Relaxed structures from a DFT study of Sb on Ge's site at the 30° Shockley partial in Ge (Fd-3m)

They can include metastable forms and reference structures, such as a clean host or a free molecule. Learned potentials proposed many of the starting structures, and made any amorphous part.

The defect in the dipole's cell (Ge575Sb, charge +1), relaxed in r2SCAN:
576
Lattice="21.4749 -19.7064 0.976 20.3655 19.7064 -0.8394 0 0 16.0607" pbc="T T T"
Ge 12.52 9.413 -0.336
Ge 28.772 10.254 -0.282
Ge 17.226 6.143 -0.163
Ge 26.493 6.964 -0.192
Ge 26.473 9.413 -0.2
Ge 14.858 10.227 -0.213
Ge 14.893 12.697 -0.186
Ge 21.94 2.861 -0.055
Ge 17.278 3.685 -0.095
Ge 24.242 3.688 -0.084
Ge 24.188 6.141 -0.138
Ge 19.547 6.957 -0.135
Ge 19.528 9.415 -0.148
Ge 21.847 10.233 -0.145
Ge 21.856 12.691 -0.114
Ge 17.23 13.515 -0.121
Ge 24.171 13.512 -0.143
Ge 24.207 15.969 -0.075
Ge 17.292 15.976 -0.042
Ge 19.63 16.808 -0.019
Ge 19.742 -0.417 0.084
Ge 15.198 0.403 0.071
Ge 22.04 0.406 0.06
Ge 12.934 -0.431 0.152
Ge 12.969 -2.902 0.285
Ge 26.871 -2.855 0.266
Ge 29.287 -6.979 0.426
Sb 31.682 -3.585 0.427
Ge 10.748 -6.303 0.459
Ge 31.661 -6.259 0.536
Ge 10.741 -3.897 0.458
Ge 8.411 -7.022 0.584
Ge 6.143 -2.897 0.702
Ge 34.218 -2.781 0.905
Ge 6.204 -0.411 0.878
Ge 3.949 0.427 0.977
Ge 41.299 -0.425 1.113
Ge 39.017 0.42 1.174
Ge 4.233 2.885 1.204
Ge 6.602 3.683 1.283
Ge 34.286 -0.333 1.354
Ge 6.646 6.15 1.369
Ge 34.568 3.772 1.497
Ge 34.586 6.211 1.539
Ge 8.997 6.93 1.581
Ge 11.351 10.24 1.65
Ge 32.262 3.006 1.717
Ge 13.714 6.131 1.748
Ge 29.958 7.013 1.67
Ge 29.944 9.451 1.694
Ge 9.6 -0.655 1.793
Ge 11.434 2.807 1.753
Ge 13.755 3.666 1.831
Ge 27.666 6.159 1.803
Ge 16.042 6.955 1.829
Ge 16.034 9.418 1.81
Ge 25.315 10.227 1.818
Ge 25.315 12.676 1.845
Ge 18.457 2.862 1.937
Ge 25.415 2.87 1.924
Ge 20.769 3.681 1.941
Ge 27.707 3.706 1.858
Ge 20.713 6.136 1.882
Ge 23.025 6.955 1.871
Ge 23.004 9.409 1.858
Ge 18.362 10.234 1.856
Ge 18.381 12.696 1.891
Ge 20.706 13.517 1.905
Ge 30.083 -0.357 2.022
Ge 25.545 0.415 2.017
Ge 20.759 15.975 1.981
Ge 23.08 16.806 1.958
Ge 16.285 -0.421 2.132
Ge 23.247 -0.416 2.057
Ge 11.748 0.381 2.132
Ge 18.584 0.408 2.09
Ge 18.768 -16.813 2.194
Ge 21.091 -15.985 2.173
Ge 21.139 -13.527 2.248
Ge 21.061 -3.691 2.207
Ge 16.419 -2.876 2.224
Ge 23.372 -2.87 2.212
Ge 16.529 -12.685 2.306
Ge 23.465 -12.71 2.264
Ge 16.525 -10.235 2.332
Ge 23.477 -10.249 2.296
Ge 18.837 -9.419 2.292
Ge 25.807 -9.438 2.345
Ge 18.81 -6.965 2.278
Ge 25.787 -6.974 2.323
Ge 14.172 -6.165 2.345
Ge 21.123 -6.146 2.267
Ge 14.127 -3.712 2.291
Ge 28.047 -3.692 2.323
Ge 28.118 -6.157 2.415
Ge 9.582 -3.012 2.432
Ge 32.244 0.65 2.369
Ge 30.49 -10.29 2.515
Ge 11.897 -9.46 2.455
Ge 11.882 -7.021 2.479
Ge 30.337 -2.772 2.513
Ge 32.862 -6.983 2.61
Ge 7.256 -6.218 2.611
Ge 7.278 -3.78 2.655
Ge 35.208 -6.179 2.789
Ge 7.579 0.373 2.802
Ge 35.281 -3.715 2.921
Ge 37.638 -2.892 2.959
Ge 2.834 -0.428 2.978
Ge 0.551 0.417 3.041
Ge 37.904 -0.432 3.178
Ge 35.653 0.418 3.288
Ge 7.801 2.821 3.272
Ge 35.705 2.9 3.454
Ge 10.177 6.075 3.626
Ge 33.431 7.014 3.566
Ge 10.172 3.579 3.686
Ge 31.1 3.89 3.691
Ge 31.094 6.296 3.69
Ge 12.513 6.927 3.729
Ge 12.522 9.409 3.689
Ge 28.789 10.237 3.732
Ge 26.504 6.969 3.82
Ge 26.479 9.42 3.814
Ge 14.857 10.233 3.807
Ge 14.882 12.704 3.843
Ge 14.949 2.851 3.884
Ge 28.867 2.906 3.866
Ge 17.271 3.677 3.923
Ge 24.25 3.686 3.93
Ge 17.219 6.137 3.855
Ge 24.199 6.141 3.875
Ge 19.541 6.955 3.881
Ge 19.527 9.414 3.866
Ge 21.847 10.234 3.869
Ge 21.863 12.692 3.9
Ge 17.221 13.516 3.903
Ge 24.181 13.514 3.87
Ge 24.229 15.972 3.935
Ge 28.896 0.438 4.008
Ge 21.948 2.863 3.958
Ge 17.283 15.977 3.994
Ge 19.618 16.808 4.007
Ge 19.791 -0.414 4.086
Ge 26.635 -0.41 4.077
Ge 15.073 0.4 4.12
Ge 22.089 0.409 4.063
Ge 22.222 -16.817 4.173
Ge 17.643 -15.974 4.228
Ge 24.561 -15.989 4.196
Ge 17.591 -3.696 4.231
Ge 24.547 -3.697 4.246
Ge 19.892 -2.869 4.203
Ge 12.766 -0.457 4.231
Ge 17.674 -13.518 4.294
Ge 24.619 -13.528 4.275
Ge 19.99 -12.7 4.266
Ge 26.959 -12.719 4.342
Ge 19.993 -10.242 4.296
Ge 15.368 -9.421 4.349
Ge 22.312 -9.427 4.3
Ge 15.344 -6.972 4.341
Ge 22.288 -6.969 4.285
Ge 24.609 -6.155 4.315
Ge 17.649 -6.149 4.287
Ge 12.97 -2.904 4.307
Ge 26.858 -2.859 4.294
Ge 13.069 -10.262 4.431
Ge 26.982 -10.249 4.367
Ge 29.329 -6.958 4.446
Ge 29.323 -9.441 4.491
Ge 10.7 -6.174 4.483
Ge 10.683 -3.711 4.49
Ge 31.7 -3.611 4.509
Ge 8.408 -7.022 4.6
Ge 31.667 -6.106 4.551
Ge 6.187 -2.926 4.708
Ge 6.401 -0.46 4.824
Ge 34.087 -2.846 4.895
Ge 4.101 0.407 4.941
Ge 32.314 0.642 4.932
Ge 41.234 -0.426 5.175
Ge 4.256 2.876 5.207
Ge 34.455 -0.412 5.26
Ge 38.95 0.418 5.251
Ge 6.617 3.676 5.277
Ge 6.657 6.147 5.373
Ge 34.588 3.783 5.481
Ge 34.593 6.219 5.549
Ge 32.293 2.996 5.599
Ge 9.003 6.934 5.591
Ge 29.953 7.02 5.737
Ge 29.943 9.456 5.736
Ge 11.346 10.263 5.66
Ge 11.403 2.79 5.783
Ge 13.704 6.118 5.769
Ge 27.66 6.164 5.826
Ge 16.035 6.946 5.846
Ge 16.031 9.412 5.824
Ge 25.313 10.225 5.833
Ge 30.265 -0.36 5.926
Ge 18.462 2.863 5.949
Ge 25.41 2.871 5.947
Ge 13.737 3.647 5.853
Ge 27.699 3.712 5.869
Ge 20.716 6.137 5.894
Ge 23.027 6.955 5.881
Ge 23.003 9.408 5.872
Ge 18.361 10.229 5.871
Ge 18.385 12.69 5.903
Ge 25.31 12.673 5.865
Ge 20.711 13.515 5.916
Ge 20.772 3.682 5.953
Ge 20.769 15.973 5.991
Ge 23.092 16.807 5.965
Ge 16.323 -0.422 6.097
Ge 23.219 -0.417 6.106
Ge 18.611 0.409 6.071
Ge 25.508 0.415 6.08
Ge 18.758 -16.814 6.22
Ge 21.083 -15.984 6.196
Ge 21.058 -3.692 6.225
Ge 16.424 -2.878 6.229
Ge 23.367 -2.871 6.231
Ge 21.135 -13.525 6.267
Ge 16.534 -12.681 6.315
Ge 23.461 -12.703 6.283
Ge 16.527 -10.232 6.346
Ge 23.479 -10.242 6.312
Ge 18.838 -9.418 6.309
Ge 18.808 -6.964 6.298
Ge 25.801 -6.963 6.337
Ge 21.12 -6.147 6.286
Ge 14.133 -3.715 6.311
Ge 28.097 -3.664 6.329
Ge 11.573 0.354 6.255
Ge 11.897 -9.463 6.442
Ge 25.81 -9.428 6.362
Ge 11.886 -7.027 6.442
Ge 14.178 -6.168 6.353
Ge 28.133 -6.136 6.418
Ge 30.429 -2.796 6.409
Ge 30.494 -10.286 6.527
Ge 32.843 -6.955 6.6
Ge 7.249 -6.224 6.632
Ge 9.55 -3.001 6.581
Ge 7.256 -3.788 6.703
Ge 35.186 -6.161 6.814
Ge 35.233 -3.691 6.918
Ge 2.903 -0.425 6.936
Ge 7.392 0.411 6.926
Ge 37.593 -2.884 6.98
Ge 0.618 0.417 7.011
Ge 37.748 -0.415 7.243
Ge 9.529 -0.649 7.257
Ge 7.765 2.844 7.305
Ge 35.448 0.454 7.362
Ge 35.659 2.92 7.475
Ge 10.168 6.081 7.644
Ge 33.434 7.016 7.58
Ge 10.154 3.587 7.708
Ge 31.155 3.707 7.688
Ge 31.14 6.169 7.695
Ge 12.506 6.933 7.743
Ge 12.517 9.417 7.695
Ge 28.772 10.255 7.748
Ge 26.491 6.967 7.837
Ge 26.472 9.415 7.83
Ge 14.856 10.232 7.818
Ge 14.885 12.703 7.844
Ge 29.066 0.454 7.946
Ge 14.965 2.85 7.895
Ge 28.866 2.901 7.87
Ge 17.279 3.684 7.935
Ge 24.24 3.688 7.946
Ge 17.227 6.142 7.868
Ge 24.187 6.142 7.892
Ge 19.548 6.957 7.896
Ge 19.529 9.415 7.882
Ge 21.848 10.232 7.885
Ge 21.857 12.69 7.917
Ge 17.224 13.516 7.909
Ge 24.171 13.512 7.888
Ge 21.939 2.861 7.974
Ge 17.286 15.977 7.99
Ge 24.21 15.969 7.955
Ge 19.626 16.808 8.012
Ge 19.741 -0.417 8.114
Ge 26.76 -0.408 8.056
Ge 15.199 0.402 8.101
Ge 22.038 0.406 8.089
Ge 22.238 -16.817 8.181
Ge 17.618 -15.98 8.248
Ge 24.575 -15.99 8.2
Ge 17.581 -3.694 8.248
Ge 19.882 -2.871 8.219
Ge 12.934 -0.431 8.182
Ge 17.663 -13.522 8.311
Ge 24.626 -13.529 8.283
Ge 19.982 -12.703 8.283
Ge 19.993 -10.244 8.312
Ge 22.313 -9.426 8.316
Ge 22.294 -6.967 8.298
Ge 17.638 -6.149 8.304
Ge 24.616 -6.149 8.326
Ge 24.56 -3.689 8.254
Ge 12.969 -2.902 8.316
Ge 26.881 -2.86 8.293
Ge 26.967 -12.725 8.351
Ge 26.986 -10.253 8.379
Ge 13.051 -10.244 8.447
Ge 15.362 -9.427 8.365
Ge 15.333 -6.977 8.359
Ge 29.323 -9.437 8.503
Ge 29.327 -6.952 8.455
Ge 10.748 -6.303 8.489
Ge 10.741 -3.897 8.489
Ge 31.672 -3.596 8.49
Ge 8.411 -7.022 8.614
Ge 31.662 -6.093 8.56
Ge 6.145 -2.896 8.732
Ge 34.041 -2.829 8.917
Ge 6.205 -0.411 8.908
Ge 3.95 0.428 9.008
Ge 41.298 -0.426 9.143
Ge 39.015 0.419 9.206
Ge 4.234 2.886 9.234
Ge 6.603 3.685 9.313
Ge 34.264 -0.381 9.38
Ge 6.648 6.152 9.399
Ge 34.565 3.773 9.526
Ge 34.586 6.212 9.569
Ge 8.997 6.935 9.61
Ge 32.259 3.008 9.744
Ge 29.957 7.016 9.699
Ge 29.944 9.453 9.724
Ge 11.347 10.263 9.671
Ge 9.6 -0.655 9.823
Ge 11.435 2.807 9.783
Ge 13.715 6.13 9.775
Ge 27.664 6.164 9.831
Ge 16.033 9.42 9.838
Ge 25.315 10.228 9.849
Ge 13.755 3.665 9.861
Ge 27.704 3.712 9.882
Ge 20.713 6.137 9.913
Ge 16.042 6.956 9.859
Ge 23.026 6.956 9.901
Ge 23.004 9.409 9.889
Ge 18.362 10.235 9.886
Ge 18.38 12.696 9.918
Ge 25.315 12.677 9.875
Ge 20.706 13.516 9.934
Ge 30.09 -0.384 10.04
Ge 25.543 0.415 10.04
Ge 18.457 2.862 9.967
Ge 25.414 2.871 9.952
Ge 20.769 3.681 9.971
Ge 20.761 15.975 10.008
Ge 23.082 16.806 9.987
Ge 23.245 -0.416 10.086
Ge 18.583 0.408 10.12
Ge 18.768 -16.814 10.224
Ge 21.09 -15.985 10.203
Ge 21.059 -3.691 10.235
Ge 23.368 -2.87 10.235
Ge 16.285 -0.421 10.163
Ge 11.749 0.38 10.163
Ge 21.139 -13.527 10.278
Ge 16.527 -12.685 10.336
Ge 23.465 -12.709 10.294
Ge 23.479 -10.248 10.325
Ge 18.836 -9.419 10.322
Ge 18.81 -6.965 10.308
Ge 21.122 -6.147 10.296
Ge 14.127 -3.711 10.321
Ge 28.077 -3.683 10.341
Ge 16.419 -2.876 10.254
Ge 16.525 -10.235 10.362
Ge 25.808 -9.435 10.373
Ge 25.793 -6.971 10.35
Ge 14.172 -6.165 10.376
Ge 28.121 -6.148 10.429
Ge 30.395 -2.814 10.405
Ge 32.24 0.651 10.378
Ge 30.493 -10.284 10.539
Ge 11.896 -9.458 10.486
Ge 11.882 -7.02 10.509
Ge 9.583 -3.012 10.463
Ge 32.847 -6.956 10.6
Ge 7.257 -6.218 10.641
Ge 7.278 -3.78 10.685
Ge 35.194 -6.165 10.816
Ge 7.579 0.373 10.832
Ge 35.243 -3.698 10.903
Ge 37.613 -2.893 10.98
Ge 2.834 -0.428 11.008
Ge 0.551 0.417 11.07
Ge 37.896 -0.435 11.206
Ge 35.64 0.405 11.302
Ge 7.801 2.821 11.302
Ge 35.7 2.891 11.478
Ge 33.43 7.016 11.595
Ge 10.172 3.579 11.716
Ge 31.098 3.893 11.717
Ge 10.177 6.075 11.653
Ge 31.092 6.299 11.719
Ge 12.522 9.41 11.703
Ge 12.513 6.927 11.754
Ge 26.479 9.42 11.845
Ge 14.855 10.235 11.834
Ge 28.789 10.237 11.763
Ge 14.949 2.852 11.914
Ge 28.864 2.91 11.885
Ge 17.219 6.137 11.884
Ge 24.199 6.141 11.906
Ge 19.541 6.955 11.912
Ge 26.504 6.97 11.85
Ge 19.527 9.414 11.896
Ge 21.847 10.234 11.9
Ge 14.88 12.709 11.859
Ge 21.863 12.692 11.929
Ge 17.22 13.516 11.93
Ge 24.181 13.513 11.9
Ge 28.886 0.444 12.002
Ge 21.948 2.863 11.988
Ge 17.271 3.677 11.953
Ge 24.25 3.686 11.959
Ge 17.283 15.978 12.005
Ge 24.228 15.972 11.965
Ge 19.617 16.808 12.03
Ge 19.791 -0.414 12.117
Ge 26.629 -0.407 12.102
Ge 22.088 0.409 12.092
Ge 22.222 -16.817 12.202
Ge 24.562 -15.989 12.226
Ge 19.892 -2.869 12.233
Ge 15.073 0.4 12.151
Ge 17.638 -15.977 12.256
Ge 17.672 -13.521 12.323
Ge 24.619 -13.528 12.305
Ge 19.988 -12.702 12.295
Ge 19.991 -10.244 12.326
Ge 22.311 -9.428 12.329
Ge 22.286 -6.97 12.314
Ge 24.607 -6.157 12.339
Ge 17.649 -6.149 12.317
Ge 17.591 -3.696 12.262
Ge 24.539 -3.699 12.266
Ge 12.971 -2.904 12.338
Ge 26.847 -2.858 12.291
Ge 12.766 -0.457 12.261
Ge 26.959 -12.719 12.371
Ge 26.982 -10.25 12.395
Ge 15.368 -9.42 12.379
Ge 15.344 -6.971 12.371
Ge 13.069 -10.261 12.461
Ge 29.323 -9.441 12.517
Ge 29.328 -6.957 12.461
Ge 10.7 -6.173 12.514
Ge 10.683 -3.711 12.521
Ge 31.7 -3.609 12.457
Ge 8.408 -7.022 12.631
Ge 31.666 -6.104 12.562
Ge 6.187 -2.927 12.738
Ge 34.08 -2.843 12.908
Ge 6.402 -0.46 12.854
Ge 32.315 0.653 12.94
Ge 4.101 0.406 12.971
Ge 41.233 -0.426 13.202
Ge 4.255 2.875 13.237
Ge 34.448 -0.412 13.286
Ge 38.948 0.418 13.275
Ge 6.617 3.675 13.307
Ge 6.656 6.145 13.402
Ge 34.587 3.785 13.505
Ge 32.292 3.001 13.625
Ge 34.593 6.22 13.577
Ge 9.002 6.93 13.62
Ge 11.351 10.245 13.681
Ge 11.403 2.79 13.813
Ge 13.703 6.119 13.796
Ge 29.953 7.019 13.768
Ge 29.943 9.455 13.767
Ge 30.248 -0.306 13.93
Ge 13.737 3.648 13.882
Ge 27.701 3.709 13.896
Ge 20.716 6.137 13.925
Ge 27.66 6.162 13.856
Ge 16.035 6.947 13.875
Ge 23.028 6.955 13.912
Ge 16.031 9.412 13.851
Ge 23.003 9.408 13.902
Ge 18.361 10.229 13.901
Ge 25.313 10.224 13.864
Ge 18.386 12.69 13.93
Ge 25.309 12.673 13.896
Ge 20.711 13.515 13.945
Ge 18.462 2.863 13.979
Ge 25.41 2.872 13.977
Ge 20.772 3.682 13.984
Ge 20.767 15.974 14.017
Ge 23.091 16.807 13.994
Ge 16.323 -0.422 14.128
Ge 23.217 -0.417 14.135
Ge 18.612 0.409 14.102
Ge 25.505 0.417 14.107
Ge 18.757 -16.814 14.247
Ge 21.082 -15.984 14.226
Ge 21.133 -13.525 14.296
Ge 16.534 -12.68 14.345
Ge 23.46 -12.705 14.312
Ge 23.476 -10.244 14.341
Ge 18.838 -9.417 14.339
Ge 18.808 -6.964 14.328
Ge 21.12 -6.147 14.315
Ge 14.134 -3.715 14.342
Ge 21.058 -3.692 14.255
Ge 28.037 -3.678 14.342
Ge 16.424 -2.877 14.261
Ge 23.367 -2.871 14.258
Ge 30.328 -2.751 14.259
Ge 11.573 0.354 14.286
Ge 16.527 -10.232 14.376
Ge 25.808 -9.433 14.389
Ge 25.793 -6.968 14.365
Ge 14.178 -6.168 14.384
Ge 28.127 -6.148 14.433
Ge 11.897 -9.463 14.473
Ge 11.886 -7.027 14.472
Ge 30.493 -10.29 14.552
Ge 32.858 -6.977 14.594
Ge 9.549 -3.001 14.612
Ge 7.249 -6.224 14.663
Ge 7.255 -3.788 14.734
Ge 35.195 -6.168 14.844
Ge 35.263 -3.695 14.911
Ge 37.616 -2.882 14.999
Ge 2.902 -0.425 14.965
Ge 0.617 0.416 15.039
Ge 7.392 0.411 14.957
Ge 9.529 -0.649 15.287
Ge 37.752 -0.412 15.27
Ge 7.764 2.843 15.336
Ge 35.454 0.465 15.377
Ge 35.661 2.93 15.501
Ge 33.434 7.014 15.61
Ge 10.154 3.586 15.738
Ge 31.158 3.703 15.719
Ge 10.167 6.08 15.674
Ge 31.141 6.166 15.726
Ge 12.507 6.93 15.773
Ge 14.964 2.851 15.925
Ge 28.867 2.903 15.901
Ge 29.057 0.454 15.976
Ge 26.752 -0.404 16.086
Ge 22.236 -16.818 16.21
Ge 24.574 -15.993 16.23
Ge 17.621 -15.977 16.276
Ge 17.664 -13.519 16.341
Ge 24.623 -13.533 16.313
Ge 19.982 -12.702 16.313
Ge 19.993 -10.244 16.342
Ge 22.313 -9.426 16.346
Ge 22.292 -6.967 16.329
Ge 17.638 -6.149 16.334
Ge 17.583 -3.694 16.279
Ge 24.553 -3.691 16.287
Ge 19.884 -2.871 16.25
Ge 26.963 -12.733 16.381
Ge 26.976 -10.263 16.409
Ge 15.361 -9.428 16.396
Ge 15.333 -6.977 16.389
Ge 24.615 -6.151 16.357
Ge 13.051 -10.245 16.478
Ge 29.316 -9.461 16.533
